Crystal record: CuIn3Sb2S2 (P-4m2)

CuIn3Sb2S2 was built from CuIn3Sb2Te2 (P-4m2; itself a constructed crystal) by replacing Te by S.

Structure relaxed by r2SCAN in the program VASP. Also run on that structure: the hybrid HSE06 (VASP). Relaxed separately: PBEsol (VASP) and the machine-learned potential PET-OMAD-S.

Computing times, on virtual CPUs of a shared Intel Xeon server
Method | k-points | One run
r2SCAN (VASP) | 6×6×2 | not given
PBEsol (VASP) | 6×6×2 | not given
HSE06 (VASP) | 5×5×2 | not given
PBE0 (PySCF) | 3×3×1 | 56 min on 1 CPU
PET-OMAD-S | n/a | under 1 s on 1 CPU
One run is the wall time to compute the 8-atom cell from scratch, at fixed geometry with those k-points, plus any analysis of its bands, orbitals and charges, which differs between methods. Semilocal runs correct the energies, forces and stresses of HSE06 (VASP) for a coarse k-mesh, and a single run's time leaves them out.

Spin-orbit coupling is left out of the properties listed below, though the crystal holds Sb. The formation energy's elemental references include the S8 molecule. The HSE06 k-mesh is coarse, which can put its gap about 0.1 eV off. A review of the runs doubts the band gap from PBE0 (PySCF), as the run may have ended in a false, metastable or unconverged electronic or spin state.

Band gap (eV): r2SCAN gives 0.00, HSE06 gives 0.20, PBEsol gives 0.00
Formation energy (eV/atom): r2SCAN gives −0.351, PBEsol gives −0.201, PET-OMAD-S gives −0.220
Volume per atom (Å³): r2SCAN gives 27.68, PBEsol gives 27.10, PET-OMAD-S gives 26.99
Bulk modulus (GPa): PET-OMAD-S gives 53

It has no band gap in r2SCAN.

At 0 K, PET-OMAD-S finds no imaginary vibration in a supercell of 32 atoms.

data_CuIn3Sb2S2
_symmetry_space_group_name_H-M 'P-4m2'
_symmetry_Int_Tables_number 115
_cell_length_a 4.388
_cell_length_b 4.388
_cell_length_c 11.502
_cell_angle_alpha 90
_cell_angle_beta 90
_cell_angle_gamma 90
loop_
_atom_site_label
_atom_site_fract_x
_atom_site_fract_y
_atom_site_fract_z
Cu1 0 0 0
In1 0 0 0.5
In2 0.5 0.5 0.2016
Sb1 0 0.5 0.3505
S1 0.5 0 0.0837

Cu has 4 S at 2.40 Å.